Relaxed point defects in Zr2Pd (I4/mcm)

Each is one defect in a periodic cell, named by the atoms that it adds and removes. Nearby atoms may have rearranged, and its site needn't be the most stable one. Unless it was free, the lattice is the bulk crystal's, which may come from another functional.

One Pd vacancy (Pd15Zr32), relaxed in r2SCAN:
47
Lattice="0 0 -10.833 -6.6821 6.6821 5.4165 6.6821 6.6821 -5.4165" pbc="T T T"
Zr 4.436 7.725 -13.565
Pd 3.331 10.013 -12.187
Zr 1.05 4.37 -10.835
Zr 4.4 5.619 -10.843
Zr 2.281 7.742 -10.826
Zr 1.043 11.118 -10.809
Pd 3.341 3.341 -9.479
Pd 0 6.682 -9.479
Zr 1.043 2.246 -8.148
Zr -1.05 4.37 -8.123
Zr 2.281 5.622 -8.131
Zr -2.281 7.742 -8.131
Zr 4.4 7.746 -8.115
Zr 1.05 8.994 -8.123
Zr -1.043 11.118 -8.148
Pd 0 0 -6.801
Pd 3.331 3.351 -6.771
Pd 0 6.682 -6.771
Pd -3.331 10.013 -6.771
Zr -1.063 2.283 -5.426
Zr 1.06 4.401 -5.41
Zr -2.312 5.632 -5.418
Zr 4.436 5.639 -5.393
Zr -4.436 7.725 -5.393
Zr 2.312 7.732 -5.418
Zr -1.06 8.963 -5.41
Zr 1.063 11.082 -5.426
Pd 0 0 -4.062
Pd -3.341 3.341 -4.062
Pd 3.341 3.341 -4.062
Pd 0 6.682 -4.062
Zr 1.063 2.283 -2.698
Zr -1.06 4.401 -2.715
Zr -4.436 5.639 -2.732
Zr 2.312 5.632 -2.707
Zr -2.312 7.732 -2.707
Zr 1.06 8.963 -2.715
Zr -1.063 11.082 -2.698
Pd -3.331 3.351 -1.354
Pd 0 6.682 -1.354
Pd 0 0 -1.324
Zr -1.043 2.246 0.024
Zr -2.281 5.622 0.007
Zr -4.4 7.746 -0.01
Zr -1.05 8.994 -0.002
Pd -3.341 3.341 1.354
Zr -4.4 5.619 2.718
